Relaxed point defects in CdCaSrF6 (P-6)

Each is one defect in a periodic cell, named by the atoms that it adds and removes. Nearby atoms may have rearranged, and its site needn't be the most stable one. Unless it was free, the lattice is the bulk crystal's, which may come from another functional.

Al in place of one Ca atom (AlCa8Cd9F54Sr9, charge +1), loosely relaxed in r2SCAN:
81
Lattice="0 0 10.4337 9.2442 5.3372 0 0 10.6743 0" pbc="T T T"
F 4.409 3.142 0.01
F 6.679 5.286 0.011
F 7.401 12.922 0.01
F 4.237 7.591 0.056
F 1.374 8.549 0.055
F 3.634 10.548 0.056
F 1.509 3.831 1.624
F 8.725 7.46 1.619
F 8.261 10.065 1.623
Sr 3.08 1.786 1.672
F 4.536 5.212 1.696
Sr 6.171 7.111 1.674
F 5.547 11.995 1.695
Sr 9.237 12.456 1.671
Ca 6.164 14.231 1.689
F 8.408 14.817 1.695
F 2.341 6.593 1.846
Ca 3.081 8.896 1.768
F 5.446 9.405 1.847
F 1.456 10.688 1.846
Al 0.003 3.557 2.592
F 4.288 3.174 3.372
F 6.771 5.374 3.372
F 4.335 7.558 3.414
F 1.295 8.479 3.414
F 3.613 10.651 3.413
F 7.432 12.796 3.371
Cd 3.138 5.312 3.513
Cd 6.153 10.736 3.516
Cd 9.194 15.974 3.514
F 1.006 2.426 3.617
F 0.477 4.995 3.616
F 7.763 8.592 3.616
F 2.39 6.702 5.127
F 5.327 9.392 5.128
F 1.526 10.59 5.128
F 4.664 5.242 5.187
Sr 0.016 7.116 5.167
Sr 6.158 7.132 5.165
Ca 3.082 8.897 5.209
F 5.453 12.09 5.19
Sr 3.072 12.436 5.168
F 8.373 14.689 5.189
F 2.286 4.034 5.271
F 8.515 6.677 5.272
F 7.689 10.637 5.271
Ca 6.165 14.23 5.335
Ca 0.001 3.556 5.732
F 1.334 2.078 6.887
F 0.615 5.453 6.887
F 4.29 7.555 6.863
F 1.318 8.52 6.865
F 7.296 8.481 6.887
F 3.638 10.61 6.866
Cd 0.02 0.021 6.958
F 4.439 3.179 6.958
F 6.696 5.242 6.957
Cd 3.054 5.343 6.957
Cd 6.17 10.648 6.957
F 7.354 12.928 6.958
F 2.406 6.763 8.608
Sr 6.156 7.096 8.591
F 5.267 9.375 8.608
F 1.573 10.547 8.608
Sr 3.102 12.455 8.591
Sr 9.23 12.473 8.591
F 4.582 5.245 8.692
Ca 3.082 8.895 8.671
F 5.493 12.02 8.693
Ca 6.166 14.232 8.721
F 8.416 14.759 8.692
F 2.127 4.02 8.792
F 8.579 6.825 8.793
F 7.783 10.505 8.793
Ca 0.002 3.555 9.746
F 1.464 1.878 10.326
F 0.724 5.665 10.326
F 7.057 8.471 10.326
Cd 3.048 5.438 10.387
Cd 6.09 10.595 10.387
Cd 0.105 10.655 10.387

Al in place of one Ca atom (AlCa8Cd9F54Sr9, charge -1), loosely relaxed in r2SCAN:
81
Lattice="0 0 10.4337 9.2442 5.3372 0 0 10.6743 0" pbc="T T T"
Cd 3.084 5.39 0.003
Cd 0.047 10.645 0.002
Cd 6.116 10.648 0.003
Sr 3.039 1.798 1.711
F 4.684 5.299 1.708
Sr 0.004 7.07 1.709
Sr 6.201 7.143 1.709
Ca 3.081 8.897 1.722
F 5.393 12.08 1.708
Ca 6.164 14.231 1.698
F 8.411 14.642 1.708
F 2.404 4.083 1.782
F 8.496 6.553 1.778
F 2.393 6.73 1.816
F 5.302 9.379 1.817
F 1.549 10.578 1.816
F 7.591 10.711 1.78
Al 0.002 3.562 2.402
F 1.067 2.432 3.494
F 4.444 3.16 3.5
F 0.445 5.051 3.493
F 6.677 5.246 3.499
Cd 3.167 5.324 3.481
F 4.335 7.561 3.476
F 1.299 8.477 3.476
F 7.734 8.537 3.492
F 3.608 10.649 3.477
Cd 6.134 10.755 3.48
F 7.367 12.943 3.497
Cd 9.189 15.947 3.48
F 2.373 6.695 5.134
F 5.342 9.381 5.133
F 1.529 10.611 5.133
Sr 6.146 7.105 5.174
Ca 3.081 8.897 5.185
Sr 3.104 12.442 5.175
Sr 9.24 12.477 5.173
Ca 6.164 14.231 5.232
F 2.25 4.025 5.251
F 4.615 5.256 5.251
F 8.524 6.714 5.251
F 7.715 10.61 5.252
F 5.468 12.043 5.252
F 8.406 14.725 5.25
Ca 0 3.557 5.629
F 1.345 2.089 6.868
F 4.423 3.157 6.942
F 6.686 5.267 6.941
F 0.602 5.458 6.867
F 4.286 7.582 6.875
F 1.343 8.508 6.874
F 7.301 8.464 6.868
F 3.616 10.594 6.875
F 7.381 12.927 6.94
Cd 0.022 0.056 6.963
Cd 3.023 5.328 6.963
Cd 6.2 10.627 6.963
F 2.409 6.747 8.619
Sr 6.152 7.103 8.622
F 5.28 9.385 8.619
F 1.558 10.552 8.618
Sr 3.102 12.445 8.621
Sr 9.24 12.473 8.621
F 4.582 5.247 8.664
Ca 3.082 8.896 8.666
F 5.493 12.019 8.664
Ca 6.164 14.231 8.696
F 8.415 14.758 8.663
F 2.14 4.015 8.761
F 8.571 6.815 8.762
F 7.781 10.518 8.76
Ca 0 3.558 9.723
F 1.461 1.889 10.346
F 0.717 5.657 10.346
F 7.07 8.465 10.349
F 4.435 3.154 10.387
F 6.676 5.254 10.386
F 4.259 7.581 10.421
F 1.356 8.533 10.422
F 3.631 10.571 10.422
F 7.376 12.938 10.386

Al in place of one Ca atom (AlCa8Cd9F54Sr9, atomic moments summing to 0.6 μB), loosely relaxed in r2SCAN:
81
Lattice="0 0 10.4337 9.2442 5.3372 0 0 10.6743 0" pbc="T T T"
F 4.25 7.591 0.038
F 1.37 8.532 0.038
F 3.618 10.555 0.034
F 1.506 3.827 1.621
F 8.734 7.464 1.612
F 8.279 10.045 1.604
Sr 3.081 1.791 1.68
Ca 6.164 3.559 1.688
F 4.559 5.22 1.691
Sr 6.179 7.11 1.685
F 5.526 12.02 1.687
Sr 9.227 12.449 1.682
F 8.401 14.796 1.687
F 2.341 6.626 1.826
Ca 3.08 8.894 1.753
F 5.407 9.385 1.821
F 1.486 10.667 1.823
Al 0.006 3.553 2.598
F 4.328 3.153 3.393
F 6.725 5.345 3.394
F 4.336 7.564 3.423
F 1.299 8.473 3.421
F 3.6 10.646 3.421
F 7.432 12.866 3.396
Cd 3.133 5.308 3.504
Cd 6.161 10.735 3.502
Cd 9.194 15.979 3.503
F 1.02 2.434 3.627
F 0.461 4.999 3.622
F 7.767 8.573 3.62
F 2.386 6.708 5.138
F 5.323 9.386 5.142
F 1.533 10.59 5.14
F 4.653 5.241 5.207
Sr 0.012 7.129 5.172
Sr 6.148 7.124 5.169
Ca 3.083 8.897 5.202
F 5.459 12.083 5.212
Sr 3.085 12.432 5.173
F 8.378 14.7 5.212
F 2.273 4.024 5.291
F 8.512 6.694 5.292
F 7.707 10.63 5.297
Ca 6.166 14.231 5.298
Ca 0.001 3.557 5.754
F 1.347 2.074 6.888
F 0.616 5.466 6.888
F 4.287 7.566 6.872
F 1.331 8.516 6.873
F 7.288 8.47 6.889
F 3.626 10.601 6.875
Cd 0.019 0.025 6.96
F 4.441 3.169 6.956
F 6.682 5.244 6.954
Cd 3.053 5.342 6.958
Cd 6.172 10.648 6.96
F 7.364 12.941 6.957
F 2.406 6.763 8.611
Sr 6.152 7.092 8.589
F 5.268 9.373 8.612
F 1.573 10.547 8.611
Sr 3.106 12.455 8.59
Sr 9.231 12.478 8.589
F 4.584 5.24 8.682
Ca 3.082 8.895 8.668
F 5.496 12.026 8.684
Ca 6.165 14.232 8.697
F 8.41 14.762 8.683
F 2.11 4.014 8.776
F 8.583 6.841 8.775
F 7.8 10.493 8.775
Ca 0.001 3.557 9.771
F 1.477 1.89 10.322
F 0.713 5.673 10.321
F 7.061 8.449 10.322
F 4.405 3.139 10.431
F 6.668 5.289 10.43
Cd 3.049 5.426 10.394
Cd 6.101 10.602 10.396
Cd 0.095 10.662 10.394
F 7.41 12.932 10.43

Al in place of one Ca atom (AlCa8Cd9F54Sr9, charge +1), relaxed in HSE06:
81
Lattice="0 0 10.4337 9.2442 5.3372 0 0 10.6743 0" pbc="T T T"
F 4.4 3.138 0.014
F 6.681 5.294 0.014
F 7.408 12.916 0.014
F 4.24 7.59 0.053
F 1.375 8.545 0.054
F 3.633 10.551 0.054
F 1.51 3.826 1.625
F 8.723 7.46 1.62
F 8.263 10.069 1.622
Sr 3.08 1.781 1.668
Ca 6.162 3.558 1.688
F 4.533 5.209 1.695
Sr 6.168 7.115 1.668
F 5.549 11.997 1.694
Sr 9.243 12.451 1.668
F 8.405 14.818 1.695
F 2.344 6.592 1.845
Ca 3.082 8.896 1.763
F 5.448 9.406 1.845
F 1.454 10.688 1.845
Al 0.001 3.56 2.587
F 4.286 3.169 3.377
F 6.763 5.379 3.378
F 4.346 7.563 3.411
F 1.297 8.467 3.411
F 3.606 10.656 3.411
F 7.438 12.803 3.377
Cd 3.152 5.323 3.52
Cd 6.14 10.743 3.52
Cd 9.196 15.955 3.521
F 1.009 2.429 3.612
F 0.475 4.999 3.614
F 7.762 8.585 3.613
F 2.39 6.708 5.129
F 5.321 9.389 5.129
F 1.534 10.588 5.128
F 4.67 5.243 5.195
Sr 0.016 7.122 5.17
Sr 6.151 7.128 5.171
Ca 3.082 8.895 5.213
F 5.451 12.099 5.195
Sr 3.079 12.435 5.17
F 8.366 14.681 5.196
Ca 6.161 3.558 5.34
F 2.289 4.033 5.272
F 8.514 6.675 5.273
F 7.688 10.639 5.271
Ca -0.001 3.558 5.735
F 1.339 2.084 6.879
F 0.609 5.455 6.878
F 4.298 7.558 6.865
F 1.318 8.51 6.865
F 7.297 8.475 6.879
F 3.633 10.617 6.865
Cd 0.022 0.019 6.96
F 4.432 3.174 6.964
F 6.695 5.249 6.964
Cd 3.054 5.344 6.959
Cd 6.171 10.646 6.96
F 7.361 12.925 6.964
F 2.409 6.77 8.604
Sr 6.16 7.101 8.594
F 5.258 9.374 8.605
F 1.579 10.542 8.604
Sr 3.097 12.457 8.595
Sr 9.234 12.465 8.593
Ca 6.163 3.558 8.724
F 4.589 5.249 8.691
Ca 3.081 8.896 8.667
F 5.487 12.025 8.692
F 8.414 14.749 8.691
F 2.124 4.016 8.793
F 8.578 6.826 8.793
F 7.787 10.507 8.792
Ca 9.243 8.895 9.739
F 1.464 1.878 10.323
F 0.723 5.668 10.322
F 7.056 8.467 10.322
Cd 3.051 5.444 10.381
Cd 0.109 10.646 10.381
Cd 6.086 10.594 10.381

Al in place of one Ca atom (AlCa8Cd9F54Sr9, atomic moments summing to 0.6 μB), relaxed in HSE06:
81
Lattice="0 0 10.4337 9.2442 5.3372 0 0 10.6743 0" pbc="T T T"
F 4.38 3.133 0
F 4.276 7.558 0.039
F 1.44 8.475 0.049
Cd 0.056 10.676 0.007
F 3.653 10.538 0.058
Sr 6.214 7.078 1.638
F 8.769 7.659 1.581
F 1.602 3.918 1.745
F 4.513 5.187 1.712
Sr 0.024 7.109 1.683
F 8.262 10.155 1.666
F 5.546 11.982 1.67
Sr 3.084 12.452 1.675
Ca 6.138 14.204 1.663
F 2.371 6.602 1.825
Ca 3.108 8.878 1.764
F 5.481 9.374 1.836
F 1.571 10.641 1.939
F 8.331 14.633 1.885
Al 0.03 3.647 2.622
F 4.337 3.137 3.385
F 6.698 5.398 3.391
F 4.365 7.547 3.395
F 1.358 8.414 3.445
F 3.68 10.657 3.434
F 7.426 12.695 3.431
Cd 3.14 5.325 3.509
Cd 6.158 10.724 3.523
Cd 9.184 15.973 3.483
F 0.998 2.478 3.643
F 0.476 5.078 3.645
F 7.785 8.639 3.638
F 2.4 6.699 5.144
F 5.313 9.373 5.115
F 1.533 10.587 5.117
Sr 3.084 12.435 5.149
F 4.648 5.226 5.183
Sr 0.011 7.126 5.183
Sr 6.136 7.113 5.153
Ca 3.074 8.895 5.209
F 5.449 12.083 5.209
F 8.362 14.684 5.185
F 2.284 4.038 5.255
F 8.502 6.683 5.281
F 7.698 10.631 5.31
Ca 6.162 14.224 5.302
Ca 9.225 8.878 5.773
F 1.391 2.094 6.842
F 7.228 8.501 6.842
F 4.439 3.153 6.947
Cd 3.039 5.34 6.944
F 6.643 5.253 6.926
F 0.6 5.453 6.888
F 4.299 7.562 6.86
F 1.34 8.499 6.869
F 3.641 10.619 6.853
F 7.358 12.895 6.949
Cd 0.034 0.033 6.963
Cd 6.155 10.645 6.953
F 4.563 5.242 8.644
F 2.408 6.761 8.604
F 8.596 6.976 8.581
Sr 6.159 7.09 8.57
F 5.245 9.369 8.608
F 1.59 10.555 8.609
Sr 3.096 12.459 8.587
Sr 9.231 12.47 8.616
F 8.384 14.737 8.601
Ca 6.157 3.559 8.693
F 2.118 4.032 8.738
Ca 3.062 8.892 8.686
F 5.484 12.022 8.695
F 7.789 10.498 8.795
Ca 9.24 8.87 9.733
F 1.547 2.006 10.334
F 0.73 5.628 10.325
F 7.057 8.456 10.297
F 6.515 5.207 10.416
Cd 3.064 5.428 10.371
Cd 6.091 10.585 10.378
F 7.422 12.892 10.431

Al in place of one Ca atom (AlCa8Cd9F54Sr9, charge -1), relaxed in HSE06:
81
Lattice="0 0 10.4337 9.2442 5.3372 0 0 10.6743 0" pbc="T T T"
Cd 3.087 5.392 0
Cd 0.045 10.641 0
Cd 6.113 10.652 0
Sr 3.028 1.803 1.708
Ca 6.162 3.558 1.7
F 4.697 5.305 1.708
Sr 0.007 7.059 1.708
Sr 6.209 7.15 1.708
Ca 3.081 8.896 1.718
F 5.381 12.089 1.707
F 8.408 14.628 1.709
F 2.425 4.091 1.774
F 8.495 6.53 1.771
F 2.393 6.734 1.815
F 5.297 9.378 1.815
F 1.554 10.574 1.816
F 7.572 10.728 1.771
Al 0 3.561 2.376
F 1.074 2.435 3.494
F 4.439 3.162 3.505
F 0.44 5.056 3.493
F 6.681 5.249 3.505
Cd 3.174 5.326 3.479
F 4.349 7.555 3.476
F 1.291 8.468 3.476
F 7.731 8.53 3.491
F 3.609 10.661 3.476
Cd 6.127 10.76 3.478
F 7.368 12.937 3.504
Cd 9.189 15.938 3.478
F 2.375 6.695 5.129
F 5.34 9.382 5.128
F 1.531 10.609 5.129
Ca 6.162 3.558 5.235
F 4.619 5.259 5.249
Sr 6.149 7.106 5.18
Ca 3.081 8.896 5.191
F 5.465 12.047 5.25
Sr 3.099 12.445 5.18
Sr 9.243 12.471 5.179
F 8.405 14.719 5.249
F 2.251 4.027 5.255
F 8.526 6.712 5.254
F 7.713 10.61 5.255
Ca -0.001 3.558 5.631
F 1.344 2.098 6.865
F 4.415 3.156 6.95
F 6.689 5.273 6.95
F 0.595 5.452 6.864
F 4.296 7.587 6.875
F 1.345 8.498 6.874
F 7.306 8.464 6.865
F 3.61 10.6 6.874
F 7.386 12.919 6.95
Cd 0.024 0.054 6.962
Cd 3.023 5.33 6.962
Cd 6.199 10.627 6.962
F 2.407 6.748 8.616
Sr 6.154 7.107 8.619
F 5.278 9.383 8.617
F 1.561 10.553 8.615
Sr 3.095 12.449 8.618
Sr 9.241 12.466 8.618
Ca 6.163 3.559 8.701
F 4.583 5.254 8.661
Ca 3.082 8.895 8.663
F 5.486 12.018 8.661
F 8.42 14.751 8.661
F 2.129 4.01 8.768
F 8.572 6.824 8.767
F 7.789 10.512 8.767
Ca 0 3.558 9.757
F 1.461 1.894 10.35
F 0.71 5.656 10.35
F 4.433 3.158 10.382
F 6.678 5.254 10.382
F 4.259 7.577 10.421
F 1.355 8.533 10.421
F 7.075 8.46 10.353
F 3.632 10.574 10.421
F 7.374 12.936 10.382
